Relaxed crystal structures

Cu3Si (Pmmn), relaxed in r2SCAN:
{"group": "Pmmn", "origin": 2, "cell": {"a": 5.134, "b": 4.083, "c": 4.44}, "sites": [["Si", "2a", 0.25, 0.25, 0.3183], ["Cu", "2b", 0.25, 0.75, 0.6528], ["Cu", "4f", -0.0009, 0.25, 0.834]]}
